Relaxed crystal structures

NpTe2 (Immm), relaxed in r2SCAN:
{"group": "Immm", "cell": {"a": 4.299, "b": 6.204, "c": 22.299}, "sites": [["Np", "2a", 0, 0, 0], ["Np", "4j", 0.5, 0, 0.3221], ["Te", "4i", 0, 0, 0.2217], ["Te", "8l", 0, 0.2486, 0.4128]]}
